Relaxed structures from a DFT study of Sn on Ru's site at the prismatic ⟨a⟩ edge dislocation in Ru (P63/mmc)

They can include metastable forms and reference structures, such as a clean host or a free molecule. Learned potentials proposed many of the starting structures, and made any amorphous part.

The defect in the dipole's cell (Ru647Sn), relaxed in PBEsol with the first 430 atoms held:
648
Lattice="36.5623 0 0 1.2785 27.9945 0 0 0 8.4954" pbc="T T T"
Ru 24.765 1.202 0.001
Ru 27.54 1.221 0.001
Ru 21.99 1.262 0.001
Ru 30.333 1.317 0.001
Ru 19.19 1.385 0.001
Ru 33.139 1.44 0.001
Ru 16.396 1.511 0.001
Ru 13.59 1.647 0.001
Ru 35.95 1.571 0.001
Ru 10.767 1.772 0.001
Ru 26.142 3.534 0.001
Ru 20.654 3.629 0.001
Ru 23.401 3.554 0.001
Ru 28.887 3.576 0.001
Ru 17.89 3.741 0.001
Ru 31.65 3.666 0.001
Ru 34.426 3.784 0.001
Ru 0.657 3.914 0.001
Ru 15.121 3.865 0.001
Ru 12.313 3.998 0.001
Ru 3.474 4.056 0.001
Ru 9.509 4.143 0.001
Ru 6.395 4.243 0.001
Ru 22.066 5.915 0.001
Ru 24.777 5.869 0.001
Ru 27.488 5.876 0.001
Ru 30.207 5.932 0.001
Ru 19.352 6 0.001
Ru 32.933 6.026 0.001
Ru 16.627 6.112 0.001
Ru 35.669 6.143 0.001
Ru 13.882 6.231 0.001
Ru 1.887 6.271 0.001
Ru 4.671 6.44 0
Ru 8.126 6.424 0.002
Ru 11.076 6.373 0.001
Ru 23.445 8.224 0.001
Ru 26.122 8.202 0.002
Ru 28.802 8.229 0.001
Ru 20.774 8.295 0.001
Ru 31.477 8.304 0.001
Ru 18.115 8.397 0.001
Ru 34.137 8.417 0.001
Ru 15.479 8.521 0.001
Ru 36.764 8.554 0.001
Ru 2.775 8.739 0.001
Ru 12.884 8.674 0.001
Ru 5.314 8.927 0
Ru 10.343 8.872 0.001
Ru 7.816 8.973 0
Ru 24.787 10.545 0.002
Ru 27.44 10.544 0.001
Ru 22.142 10.601 0.001
Ru 30.089 10.6 0.002
Ru 19.509 10.702 0.001
Ru 32.725 10.705 0.001
Ru 16.89 10.828 0.001
Ru 35.343 10.842 0.001
Ru 1.378 11.002 0.001
Ru 14.286 10.968 0.001
Ru 11.699 11.111 0
Ru 23.478 12.915 0.002
Ru 26.106 12.871 0.002
Ru 28.738 12.902 0.002
Ru 20.863 13.015 0.002
Ru 31.356 13.002 0.001
Ru 18.256 13.143 0.001
Ru 33.964 13.14 0.001
Ru 15.657 13.281 0.001
Ru 24.801 15.219 0.002
Ru 27.408 15.195 0.002
Ru 22.201 15.318 0.001
Ru 30.01 15.296 0.002
Ru 32.605 15.429 0.001
Ru 19.609 15.453 0.001
Ru 17.01 15.596 0.001
Ru 26.113 17.502 0.002
Ru 23.556 17.621 0.002
Ru 28.656 17.57 0.002
Ru 31.23 17.734 0.002
Ru 20.979 17.776 0.001
Ru 18.384 17.911 0.001
Ru 24.909 19.923 0.001
Ru 22.401 20.035 0.002
Ru 27.337 19.977 0.003
Ru 29.827 19.96 0.001
Ru 19.825 20.2 0.001
Ru 32.367 20.16 0.001
Ru 17.189 20.329 0.001
Ru 24.338 22.386 0.001
Ru 27.632 22.355 0.001
Ru 30.596 22.431 0.001
Ru 21.509 22.469 0.001
Ru 18.721 22.591 0.001
Ru 26.011 24.479 0.002
Ru 28.972 24.601 0.001
Ru 23.066 24.681 0.001
Ru 20.261 24.809 0.001
Ru 31.834 24.757 0.001
Ru 17.467 24.945 0.001
Ru 24.633 26.893 0.001
Ru 27.444 26.863 0.001
Ru 21.782 27.03 0.001
Ru 30.282 26.962 0.001
Ru 33.114 27.098 0.001
Ru 18.981 27.157 0.001
Ru 16.175 27.292 0.001
Ru 26.152 0.435 2.125
Ru 23.372 0.461 2.125
Ru 28.958 0.516 2.125
Ru 20.559 0.578 2.125
Ru 31.766 0.639 2.125
Ru 17.763 0.703 2.125
Ru 14.957 0.839 2.125
Ru 34.579 0.771 2.125
Ru 12.157 0.965 2.125
Ru 22.014 2.82 2.125
Ru 24.768 2.768 2.125
Ru 27.522 2.782 2.125
Ru 19.245 2.928 2.125
Ru 30.288 2.863 2.125
Ru 16.472 3.05 2.125
Ru 33.07 2.978 2.125
Ru 35.86 3.106 2.125
Ru 2.108 3.243 2.125
Ru 13.678 3.187 2.125
Ru 10.872 3.315 2.124
Ru 4.968 3.399 2.125
Ru 7.934 3.515 2.124
Ru 23.413 5.112 2.125
Ru 26.134 5.093 2.125
Ru 28.861 5.13 2.125
Ru 20.689 5.183 2.125
Ru 31.595 5.213 2.125
Ru 17.957 5.288 2.125
Ru 34.339 5.323 2.125
Ru 0.541 5.446 2.125
Ru 15.217 5.404 2.125
Ru 12.43 5.527 2.125
Ru 3.346 5.568 2.125
Ru 6.318 5.638 2.125
Ru 9.603 5.611 2.124
Ru 24.779 7.427 2.125
Ru 27.469 7.432 2.125
Ru 22.092 7.472 2.125
Ru 30.161 7.484 2.125
Ru 19.414 7.556 2.125
Ru 32.845 7.577 2.125
Ru 16.748 7.666 2.125
Ru 35.508 7.695 2.125
Ru 1.57 7.84 2.125
Ru 14.112 7.795 2.125
Ru 4.108 8.04 2.125
Ru 6.596 8.019 2.122
Ru 11.534 7.96 2.124
Ru 9.025 8.075 2.125
Ru 23.453 9.779 2.125
Ru 26.115 9.755 2.125
Ru 28.778 9.782 2.125
Ru 20.803 9.855 2.125
Ru 31.433 9.858 2.125
Ru 18.169 9.961 2.125
Ru 34.069 9.974 2.125
Ru 15.552 10.085 2.125
Ru 36.681 10.11 2.125
Ru 12.957 10.219 2.124
Ru 2.706 10.267 2.124
Ru 10.38 10.374 2.124
Ru 24.786 12.099 2.125
Ru 27.429 12.095 2.126
Ru 22.152 12.162 2.125
Ru 30.068 12.155 2.125
Ru 19.533 12.269 2.125
Ru 32.691 12.267 2.125
Ru 16.926 12.399 2.125
Ru 35.298 12.409 2.125
Ru 14.328 12.541 2.125
Ru 26.103 14.41 2.126
Ru 28.726 14.444 2.126
Ru 23.483 14.462 2.125
Ru 20.877 14.573 2.125
Ru 31.336 14.554 2.125
Ru 18.28 14.714 2.125
Ru 33.936 14.703 2.125
Ru 15.679 14.852 2.125
Ru 27.396 16.73 2.126
Ru 24.816 16.764 2.125
Ru 29.973 16.85 2.126
Ru 22.238 16.884 2.125
Ru 19.65 17.027 2.125
Ru 32.559 16.998 2.125
Ru 17.046 17.167 2.125
Ru 26.119 19.024 2.126
Ru 23.592 19.123 2.125
Ru 28.622 19.073 2.126
Ru 21.052 19.321 2.125
Ru 31.161 19.262 2.125
Ru 18.457 19.474 2.125
Ru 22.864 21.622 2.125
Ru 25.816 21.575 2.124
Ru 29.276 21.558 2.126
Ru 32.054 21.729 2.125
Ru 20.056 21.765 2.125
Ru 17.312 21.883 2.125
Ru 27.551 23.753 2.124
Ru 24.431 23.853 2.125
Ru 30.466 23.945 2.125
Ru 21.627 23.997 2.125
Ru 18.818 24.131 2.125
Ru 26.044 26.086 2.125
Ru 23.173 26.223 2.125
Ru 28.871 26.155 2.125
Ru 20.35 26.348 2.125
Ru 31.738 26.294 2.125
Ru 17.544 26.485 2.125
Ru 24.765 1.202 4.249
Ru 27.54 1.221 4.249
Ru 21.99 1.262 4.249
Ru 30.333 1.317 4.249
Ru 19.19 1.385 4.249
Ru 33.139 1.44 4.249
Ru 16.396 1.511 4.249
Ru 13.59 1.647 4.249
Ru 35.95 1.571 4.249
Ru 10.767 1.772 4.249
Ru 26.142 3.534 4.249
Ru 20.654 3.629 4.249
Ru 23.401 3.554 4.249
Ru 28.887 3.576 4.249
Ru 17.89 3.741 4.249
Ru 31.65 3.666 4.249
Ru 34.426 3.784 4.249
Ru 0.657 3.914 4.249
Ru 15.121 3.864 4.249
Ru 12.313 3.998 4.249
Ru 3.474 4.056 4.248
Ru 9.509 4.143 4.249
Ru 6.395 4.243 4.249
Ru 22.066 5.915 4.249
Ru 24.777 5.869 4.249
Ru 27.488 5.876 4.249
Ru 30.207 5.932 4.249
Ru 19.352 6 4.249
Ru 32.933 6.026 4.249
Ru 16.627 6.112 4.249
Ru 35.669 6.143 4.249
Ru 13.882 6.231 4.248
Ru 1.887 6.271 4.248
Ru 4.671 6.439 4.248
Ru 8.126 6.424 4.25
Ru 11.076 6.373 4.249
Ru 23.445 8.224 4.249
Ru 26.122 8.202 4.249
Ru 28.802 8.229 4.249
Ru 20.774 8.295 4.249
Ru 31.477 8.304 4.249
Ru 18.115 8.397 4.249
Ru 34.137 8.417 4.249
Ru 15.479 8.521 4.249
Ru 36.764 8.554 4.249
Ru 2.775 8.739 4.248
Ru 12.884 8.674 4.248
Ru 5.314 8.927 4.248
Ru 10.343 8.872 4.249
Ru 7.816 8.973 4.247
Ru 24.787 10.545 4.249
Ru 27.44 10.544 4.249
Ru 22.142 10.601 4.249
Ru 30.089 10.6 4.249
Ru 19.509 10.702 4.249
Ru 32.725 10.705 4.249
Ru 16.89 10.828 4.249
Ru 35.343 10.842 4.249
Ru 1.378 11.002 4.248
Ru 14.286 10.968 4.249
Ru 11.699 11.111 4.248
Ru 23.478 12.915 4.249
Ru 26.106 12.871 4.249
Ru 28.738 12.902 4.249
Ru 20.863 13.015 4.249
Ru 31.356 13.002 4.249
Ru 18.256 13.143 4.249
Ru 33.964 13.14 4.249
Ru 15.657 13.281 4.249
Ru 24.801 15.219 4.25
Ru 27.408 15.195 4.249
Ru 22.201 15.318 4.249
Ru 30.01 15.296 4.249
Ru 32.605 15.429 4.249
Ru 19.609 15.453 4.249
Ru 17.01 15.596 4.249
Ru 26.113 17.502 4.25
Ru 23.556 17.621 4.249
Ru 28.656 17.57 4.25
Ru 31.23 17.734 4.249
Ru 20.979 17.776 4.249
Ru 18.384 17.911 4.249
Ru 24.909 19.923 4.249
Ru 22.401 20.035 4.249
Ru 29.827 19.96 4.249
Ru 19.825 20.2 4.249
Ru 32.367 20.16 4.249
Ru 17.189 20.329 4.249
Ru 24.338 22.386 4.249
Ru 27.632 22.355 4.248
Ru 30.596 22.431 4.249
Ru 21.509 22.469 4.249
Ru 18.721 22.591 4.249
Ru 26.011 24.479 4.25
Ru 28.972 24.601 4.249
Ru 23.066 24.681 4.249
Ru 20.261 24.809 4.249
Ru 31.834 24.757 4.249
Ru 17.467 24.945 4.249
Ru 24.633 26.893 4.249
Ru 27.444 26.863 4.249
Ru 21.782 27.03 4.249
Ru 30.282 26.962 4.249
Ru 33.114 27.098 4.249
Ru 18.981 27.157 4.249
Ru 16.175 27.292 4.249
Ru 27.337 19.977 4.251
Ru 26.152 0.435 6.373
Ru 23.372 0.461 6.373
Ru 28.958 0.516 6.373
Ru 20.559 0.578 6.373
Ru 31.766 0.639 6.373
Ru 17.763 0.703 6.373
Ru 14.957 0.839 6.372
Ru 34.579 0.771 6.373
Ru 12.157 0.965 6.373
Ru 22.014 2.82 6.373
Ru 24.768 2.768 6.373
Ru 27.522 2.782 6.373
Ru 19.245 2.928 6.373
Ru 30.288 2.863 6.373
Ru 16.472 3.05 6.373
Ru 33.07 2.978 6.373
Ru 35.86 3.106 6.372
Ru 2.108 3.243 6.372
Ru 13.678 3.187 6.373
Ru 10.872 3.315 6.372
Ru 4.968 3.399 6.372
Ru 7.934 3.515 6.372
Ru 23.413 5.112 6.373
Ru 26.134 5.093 6.373
Ru 28.861 5.13 6.373
Ru 20.689 5.183 6.373
Ru 31.595 5.213 6.373
Ru 17.957 5.288 6.373
Ru 34.339 5.323 6.372
Ru 0.541 5.446 6.372
Ru 15.217 5.404 6.373
Ru 12.43 5.527 6.373
Ru 3.346 5.568 6.373
Ru 6.318 5.638 6.373
Ru 9.602 5.611 6.372
Ru 24.779 7.427 6.373
Ru 27.469 7.432 6.373
Ru 22.092 7.472 6.373
Ru 30.161 7.484 6.373
Ru 19.414 7.556 6.373
Ru 32.845 7.577 6.372
Ru 16.748 7.666 6.373
Ru 35.508 7.695 6.373
Ru 1.57 7.84 6.373
Ru 14.112 7.795 6.372
Ru 4.108 8.04 6.372
Ru 6.596 8.019 6.37
Ru 11.534 7.96 6.372
Ru 9.025 8.075 6.372
Ru 23.453 9.779 6.373
Ru 26.115 9.755 6.373
Ru 28.778 9.782 6.373
Ru 20.803 9.855 6.373
Ru 31.433 9.858 6.373
Ru 18.169 9.961 6.373
Ru 34.069 9.974 6.373
Ru 15.552 10.085 6.372
Ru 36.681 10.11 6.372
Ru 12.957 10.219 6.372
Ru 2.706 10.267 6.372
Ru 10.38 10.374 6.372
Ru 24.786 12.099 6.373
Ru 27.429 12.095 6.373
Ru 22.152 12.162 6.373
Ru 30.068 12.155 6.373
Ru 19.533 12.269 6.373
Ru 32.691 12.267 6.373
Ru 16.926 12.399 6.372
Ru 35.298 12.409 6.372
Ru 14.328 12.541 6.372
Ru 26.103 14.41 6.373
Ru 28.726 14.444 6.373
Ru 23.483 14.462 6.373
Ru 20.877 14.573 6.373
Ru 31.336 14.554 6.373
Ru 18.28 14.714 6.372
Ru 33.936 14.703 6.373
Ru 15.679 14.852 6.372
Ru 27.396 16.73 6.373
Ru 24.816 16.764 6.373
Ru 29.973 16.85 6.373
Ru 22.238 16.884 6.373
Ru 19.65 17.027 6.373
Ru 32.559 16.998 6.373
Ru 17.046 17.167 6.372
Ru 26.119 19.024 6.374
Ru 23.592 19.123 6.373
Ru 28.622 19.073 6.373
Ru 21.052 19.321 6.373
Ru 31.161 19.262 6.373
Ru 18.457 19.474 6.373
Ru 22.864 21.622 6.372
Ru 25.816 21.575 6.371
Ru 29.276 21.558 6.373
Ru 32.054 21.729 6.372
Ru 20.056 21.765 6.373
Ru 17.312 21.883 6.372
Ru 27.551 23.753 6.372
Ru 24.431 23.853 6.372
Ru 30.466 23.945 6.373
Ru 21.627 23.997 6.372
Ru 18.818 24.131 6.372
Ru 26.044 26.086 6.373
Ru 23.173 26.223 6.373
Ru 28.871 26.155 6.373
Ru 20.35 26.348 6.372
Ru 31.738 26.294 6.373
Ru 17.544 26.485 6.372
Ru 2.201 1.707 0.001
Ru 5.069 1.846 0.001
Ru 7.899 1.911 0.001
Ru 3.964 11.148 0
Ru 9.12 11.229 0.001
Ru 6.541 11.265 0
Ru 36.561 13.295 0.001
Ru 2.598 13.441 0.001
Ru 13.06 13.42 0.001
Ru 5.21 13.547 0.001
Ru 10.455 13.529 0.001
Ru 7.835 13.581 0.001
Ru 35.199 15.588 0.001
Ru 1.243 15.728 0.001
Ru 14.405 15.724 0.001
Ru 3.864 15.833 0.002
Ru 11.787 15.829 0.001
Ru 6.507 15.899 0.001
Ru 9.155 15.887 0.001
Ru 33.815 17.888 0.001
Ru 15.77 18.033 0.001
Ru 36.426 18.023 0.002
Ru 2.497 18.135 0.002
Ru 13.136 18.139 0.001
Ru 5.153 18.188 0.002
Ru 7.827 18.214 0.002
Ru 10.49 18.212 0.002
Ru 34.986 20.303 0.002
Ru 1.08 20.422 0.002
Ru 14.528 20.438 0.001
Ru 3.75 20.52 0.002
Ru 11.856 20.523 0.002
Ru 6.467 20.566 0.002
Ru 9.184 20.577 0.002
Ru 33.397 22.554 0.002
Ru 15.983 22.708 0.001
Ru 36.155 22.678 0.002
Ru 2.341 22.786 0.002
Ru 13.256 22.814 0.002
Ru 5.05 22.886 0.003
Ru 7.829 22.923 0.003
Ru 10.527 22.884 0.002
Ru 34.639 24.895 0.002
Ru 37.425 25.023 0.002
Ru 3.642 25.145 0.002
Ru 14.697 25.068 0.001
Ru 6.416 25.222 0.003
Ru 9.178 25.239 0.003
Ru 11.93 25.178 0.002
Ru 35.922 27.229 0.002
Ru 2.168 27.364 0.002
Ru 13.382 27.418 0.002
Ru 4.981 27.486 0.002
Ru 10.572 27.538 0.002
Ru 7.787 27.565 0.002
Ru 0.825 0.904 2.125
Ru 3.659 1.04 2.125
Ru 6.497 1.138 2.125
Ru 9.309 1.104 2.125
Ru 5.28 10.428 2.124
Ru 7.823 10.493 2.124
Ru 1.33 12.569 2.125
Ru 3.925 12.701 2.125
Ru 11.736 12.676 2.124
Ru 6.529 12.799 2.125
Ru 9.136 12.774 2.124
Ru 36.531 14.856 2.125
Ru 2.576 14.989 2.126
Ru 13.075 14.978 2.124
Ru 5.196 15.089 2.123
Ru 7.831 15.119 2.123
Ru 10.461 15.073 2.126
Ru 35.153 17.154 2.125
Ru 1.206 17.289 2.127
Ru 14.431 17.291 2.124
Ru 3.841 17.387 2.121
Ru 6.496 17.448 2.119
Ru 9.155 17.439 2.12
Ru 11.8 17.39 2.126
Ru 33.732 19.444 2.125
Ru 15.824 19.597 2.125
Ru 36.354 19.581 2.127
Ru 2.446 19.693 2.121
Ru 5.105 19.749 2.065
Ru 13.171 19.698 2.127
Ru 7.845 19.776 2.063
Ru 10.505 19.771 2.12
Ru 34.83 21.855 2.126
Ru 14.589 21.994 2.125
Ru 37.561 21.974 2.124
Ru 3.726 22.066 2.12
Ru 9.164 22.127 2.12
Ru 11.879 22.082 2.124
Ru 6.449 22.162 2.062
Ru 33.282 24.086 2.125
Ru 36.07 24.216 2.126
Ru 2.283 24.336 2.124
Ru 16.05 24.254 2.125
Ru 5.041 24.434 2.121
Ru 10.543 24.446 2.124
Ru 13.289 24.367 2.126
Ru 7.806 24.475 2.12
Ru 34.551 26.429 2.125
Ru 14.75 26.611 2.125
Ru 37.361 26.56 2.126
Ru 3.6 26.689 2.127
Ru 11.951 26.734 2.126
Ru 6.399 26.782 2.128
Ru 9.179 26.802 2.127
Ru 2.203 1.706 4.249
Ru 5.069 1.845 4.249
Ru 7.897 1.91 4.249
Ru 3.964 11.149 4.248
Ru 9.12 11.23 4.248
Ru 6.541 11.266 4.248
Ru 36.562 13.297 4.249
Ru 2.598 13.44 4.249
Ru 13.06 13.422 4.248
Ru 5.208 13.547 4.248
Ru 10.455 13.528 4.249
Ru 7.836 13.58 4.248
Ru 35.199 15.589 4.249
Ru 1.241 15.724 4.249
Ru 14.404 15.725 4.249
Ru 3.868 15.849 4.25
Ru 11.789 15.826 4.249
Ru 6.507 15.895 4.249
Ru 9.151 15.902 4.249
Ru 33.816 17.888 4.249
Ru 15.768 18.033 4.249
Ru 36.423 18.021 4.25
Ru 2.5 18.139 4.25
Ru 13.14 18.137 4.249
Ru 5.136 18.155 4.25
Ru 7.843 18.182 4.249
Ru 10.486 18.216 4.249
Ru 34.986 20.303 4.25
Ru 1.095 20.419 4.25
Ru 14.529 20.438 4.249
Ru 11.842 20.52 4.25
Ru 33.399 22.553 4.249
Ru 15.982 22.707 4.249
Ru 36.152 22.677 4.25
Ru 13.259 22.812 4.249
Ru 34.641 24.895 4.249
Ru 37.422 25.025 4.25
Ru 14.695 25.068 4.249
Ru 11.932 25.179 4.25
Ru 35.923 27.229 4.249
Ru 2.168 27.363 4.25
Ru 13.38 27.418 4.249
Ru 4.979 27.49 4.25
Ru 10.572 27.537 4.249
Ru 7.789 27.569 4.25
Ru 3.712 20.518 4.25
Sn 6.47 20.577 4.25
Ru 9.222 20.576 4.25
Ru 2.341 22.789 4.25
Ru 5.029 22.917 4.25
Ru 10.527 22.886 4.25
Ru 7.851 22.957 4.251
Ru 3.655 25.138 4.25
Ru 6.415 25.215 4.25
Ru 9.166 25.23 4.25
Ru 0.825 0.904 6.373
Ru 3.659 1.04 6.374
Ru 6.497 1.138 6.374
Ru 9.309 1.104 6.373
Ru 5.28 10.428 6.372
Ru 7.823 10.493 6.372
Ru 1.33 12.569 6.373
Ru 3.926 12.701 6.372
Ru 11.736 12.676 6.372
Ru 6.529 12.799 6.372
Ru 9.136 12.774 6.372
Ru 36.532 14.856 6.374
Ru 2.576 14.989 6.371
Ru 13.075 14.977 6.373
Ru 5.197 15.089 6.374
Ru 7.832 15.119 6.375
Ru 10.461 15.073 6.371
Ru 35.153 17.154 6.374
Ru 1.206 17.289 6.372
Ru 14.43 17.291 6.373
Ru 3.841 17.387 6.378
Ru 6.496 17.448 6.379
Ru 9.155 17.439 6.377
Ru 11.8 17.39 6.372
Ru 33.732 19.444 6.373
Ru 15.824 19.597 6.373
Ru 36.354 19.581 6.372
Ru 2.447 19.693 6.379
Ru 5.106 19.748 6.436
Ru 13.171 19.698 6.372
Ru 7.845 19.775 6.436
Ru 10.506 19.77 6.379
Ru 34.83 21.855 6.373
Ru 14.588 21.994 6.373
Ru 37.561 21.974 6.375
Ru 3.726 22.065 6.381
Ru 9.164 22.127 6.381
Ru 11.879 22.082 6.375
Ru 6.449 22.161 6.439
Ru 33.282 24.086 6.373
Ru 36.07 24.216 6.373
Ru 2.283 24.336 6.376
Ru 16.05 24.254 6.373
Ru 5.041 24.433 6.38
Ru 10.543 24.446 6.376
Ru 13.289 24.367 6.373
Ru 7.806 24.475 6.38
Ru 34.551 26.429 6.373
Ru 14.75 26.611 6.373
Ru 37.361 26.56 6.373
Ru 3.6 26.689 6.373
Ru 11.951 26.734 6.373
Ru 6.399 26.782 6.372
Ru 9.178 26.802 6.372

The defect in the perfect supercell (Ru255Sn), relaxed in PBEsol with the first 38 atoms held:
256
Lattice="21.528 0 0 10.764 18.6438 0 0 0 8.4954" pbc="T T T"
Ru 10.762 1.553 0
Ru 10.762 6.214 0
Ru 9.417 8.544 0
Ru 12.108 8.544 0
Ru 16.144 10.874 0
Ru 26.908 10.874 0
Ru 20.181 13.205 0
Ru 22.872 13.205 0
Ru 21.526 15.535 0
Ru 10.766 3.108 2.124
Ru 10.766 7.769 2.124
Ru 6.729 10.1 2.124
Ru 14.802 10.1 2.124
Ru 18.839 12.43 2.124
Ru 21.53 12.43 2.124
Ru 24.221 12.43 2.124
Ru 20.184 14.761 2.124
Ru 22.875 14.761 2.124
Ru 21.53 17.091 2.124
Ru 10.762 1.553 4.248
Ru 10.762 6.214 4.248
Ru 9.417 8.544 4.248
Ru 12.108 8.544 4.248
Ru 16.144 10.874 4.248
Ru 26.908 10.874 4.248
Ru 20.181 13.205 4.248
Ru 22.872 13.205 4.248
Ru 21.526 15.535 4.248
Ru 10.766 3.108 6.372
Ru 10.766 7.769 6.372
Ru 6.729 10.1 6.372
Ru 14.802 10.1 6.372
Ru 18.839 12.43 6.372
Ru 21.53 12.43 6.372
Ru 24.221 12.43 6.372
Ru 20.184 14.761 6.372
Ru 22.875 14.761 6.372
Ru 21.53 17.091 6.372
Ru 5.375 1.549 0
Ru 16.149 1.549 0.002
Ru 2.753 1.561 0.002
Ru 8.077 1.553 0
Ru 13.446 1.553 0.001
Ru 18.77 1.561 0.001
Sn 21.527 1.553 0.001
Ru 4.038 3.885 0
Ru 6.733 3.884 0.001
Ru 9.416 3.884 0
Ru 12.108 3.883 0.001
Ru 14.792 3.884 0.001
Ru 17.485 3.885 0.002
Ru 20.141 3.935 0.001
Ru 22.911 3.935 0.002
Ru 5.385 6.219 0.001
Ru 8.072 6.214 0
Ru 13.452 6.214 0.001
Ru 16.14 6.219 0.001
Ru 18.84 6.211 0.001
Ru 21.526 6.216 0.002
Ru 24.211 6.211 0.001
Ru 6.726 8.543 0
Ru 14.798 8.544 0.001
Ru 17.486 8.549 0.001
Ru 25.566 8.549 0
Ru 20.179 8.551 0.001
Ru 22.873 8.551 0
Ru 8.071 10.874 0.001
Ru 10.762 10.874 0.001
Ru 13.452 10.874 0.001
Ru 18.836 10.874 0.001
Ru 21.526 10.875 0.001
Ru 24.216 10.874 0.001
Ru 9.414 13.198 0.001
Ru 12.11 13.199 0.001
Ru 14.802 13.199 0
Ru 17.49 13.206 0.001
Ru 25.562 13.206 0
Ru 28.251 13.199 0.001
Ru 10.761 15.531 0.002
Ru 13.453 15.541 0.001
Ru 16.149 15.531 0.001
Ru 18.836 15.535 0
Ru 24.216 15.535 0.001
Ru 26.902 15.53 0.001
Ru 29.599 15.542 0.002
Ru 12.133 17.806 0.001
Ru 30.919 17.805 0.001
Ru 14.801 17.866 0.002
Ru 17.496 17.863 0
Ru 20.18 17.865 0.001
Ru 22.872 17.865 0
Ru 25.555 17.863 0.002
Ru 28.25 17.864 0
Ru 4.052 0.778 2.131
Ru 6.737 0.778 2.123
Ru 9.421 0.778 2.124
Ru 12.11 0.778 2.125
Ru 14.794 0.778 2.124
Ru 17.48 0.778 2.131
Ru 2.696 3.111 2.131
Ru 5.389 3.111 2.127
Ru 8.077 3.109 2.124
Ru 13.455 3.109 2.125
Ru 16.142 3.111 2.127
Ru 18.837 3.11 2.134
Ru 4.043 5.442 2.127
Ru 6.731 5.44 2.124
Ru 9.421 5.44 2.124
Ru 12.11 5.44 2.124
Ru 14.8 5.44 2.125
Ru 17.489 5.442 2.127
Ru 20.177 5.45 2.131
Ru 22.881 5.451 2.131
Ru 5.385 7.771 2.124
Ru 8.076 7.77 2.124
Ru 13.456 7.77 2.124
Ru 16.147 7.771 2.125
Ru 18.834 7.776 2.123
Ru 21.53 7.776 2.123
Ru 24.225 7.776 2.123
Ru 9.421 10.099 2.124
Ru 12.111 10.099 2.124
Ru 17.492 10.1 2.125
Ru 20.184 10.103 2.125
Ru 22.876 10.103 2.125
Ru 25.567 10.1 2.124
Ru 8.074 12.428 2.125
Ru 10.766 12.427 2.124
Ru 13.458 12.429 2.124
Ru 16.148 12.429 2.124
Ru 26.911 12.429 2.125
Ru 9.419 14.755 2.127
Ru 12.112 14.755 2.127
Ru 14.806 14.754 2.123
Ru 17.496 14.759 2.125
Ru 25.564 14.759 2.125
Ru 28.253 14.753 2.124
Ru 10.766 17.089 2.133
Ru 13.462 17.08 2.131
Ru 16.154 17.088 2.123
Ru 18.841 17.09 2.125
Ru 24.218 17.09 2.126
Ru 26.907 17.088 2.124
Ru 29.597 17.08 2.131
Ru 1.379 0.759 2.187
Ru 20.152 0.759 2.187
Ru 21.529 3.146 2.187
Ru 2.716 1.562 4.248
Ru 5.39 1.553 4.248
Ru 8.076 1.553 4.248
Ru 13.447 1.553 4.248
Ru 16.134 1.553 4.249
Ru 18.809 1.56 4.248
Ru 21.526 1.553 4.25
Ru 4.037 3.885 4.249
Ru 6.73 3.885 4.249
Ru 9.418 3.884 4.248
Ru 12.106 3.884 4.248
Ru 14.794 3.885 4.249
Ru 17.487 3.884 4.249
Ru 22.893 3.902 4.249
Ru 5.384 6.216 4.249
Ru 8.073 6.215 4.248
Ru 13.452 6.215 4.248
Ru 16.14 6.216 4.249
Ru 18.83 6.223 4.25
Ru 21.526 6.223 4.249
Ru 24.222 6.222 4.249
Ru 6.727 8.545 4.248
Ru 14.797 8.545 4.248
Ru 17.487 8.549 4.248
Ru 20.18 8.548 4.249
Ru 22.872 8.548 4.249
Ru 25.566 8.548 4.248
Ru 8.071 10.873 4.248
Ru 10.762 10.873 4.248
Ru 13.453 10.873 4.248
Ru 18.835 10.876 4.248
Ru 21.526 10.876 4.248
Ru 24.218 10.876 4.248
Ru 9.416 13.2 4.248
Ru 12.108 13.2 4.248
Ru 14.802 13.2 4.248
Ru 17.491 13.204 4.248
Ru 25.561 13.204 4.248
Ru 28.251 13.2 4.248
Ru 10.762 15.533 4.249
Ru 13.459 15.527 4.249
Ru 16.147 15.534 4.249
Ru 18.836 15.535 4.248
Ru 24.216 15.535 4.248
Ru 26.905 15.533 4.248
Ru 29.594 15.527 4.249
Ru 30.937 17.84 4.249
Ru 14.806 17.862 4.249
Ru 17.493 17.865 4.249
Ru 20.182 17.866 4.248
Ru 22.87 17.865 4.248
Ru 25.559 17.865 4.249
Ru 28.245 17.861 4.249
Ru 20.161 3.903 4.25
Ru 12.115 17.84 4.25
Ru 1.38 0.76 6.311
Ru 20.152 0.759 6.313
Ru 21.53 3.146 6.311
Ru 4.052 0.778 6.366
Ru 6.737 0.779 6.373
Ru 9.421 0.778 6.372
Ru 12.111 0.778 6.372
Ru 14.794 0.778 6.374
Ru 17.481 0.778 6.368
Ru 2.695 3.11 6.367
Ru 5.39 3.111 6.371
Ru 8.077 3.109 6.372
Ru 13.455 3.108 6.373
Ru 16.143 3.11 6.371
Ru 18.835 3.109 6.366
Ru 4.043 5.444 6.371
Ru 6.732 5.441 6.373
Ru 9.421 5.44 6.372
Ru 12.11 5.439 6.372
Ru 14.801 5.44 6.373
Ru 17.488 5.442 6.371
Ru 20.178 5.45 6.368
Ru 22.882 5.451 6.367
Ru 5.385 7.771 6.372
Ru 8.076 7.77 6.372
Ru 13.456 7.77 6.372
Ru 16.147 7.771 6.373
Ru 18.834 7.776 6.374
Ru 21.53 7.775 6.374
Ru 24.225 7.776 6.373
Ru 9.421 10.099 6.372
Ru 12.111 10.099 6.372
Ru 17.493 10.1 6.372
Ru 20.184 10.103 6.372
Ru 22.876 10.103 6.371
Ru 25.567 10.1 6.372
Ru 8.074 12.428 6.372
Ru 10.766 12.428 6.373
Ru 13.457 12.428 6.372
Ru 16.148 12.429 6.372
Ru 26.912 12.43 6.372
Ru 9.419 14.756 6.371
Ru 12.112 14.755 6.37
Ru 14.806 14.754 6.374
Ru 17.496 14.759 6.372
Ru 25.564 14.759 6.372
Ru 28.253 14.754 6.374
Ru 10.765 17.088 6.366
Ru 13.463 17.081 6.367
Ru 16.153 17.088 6.374
Ru 18.842 17.09 6.371
Ru 24.219 17.09 6.372
Ru 26.905 17.087 6.374
Ru 29.597 17.081 6.367
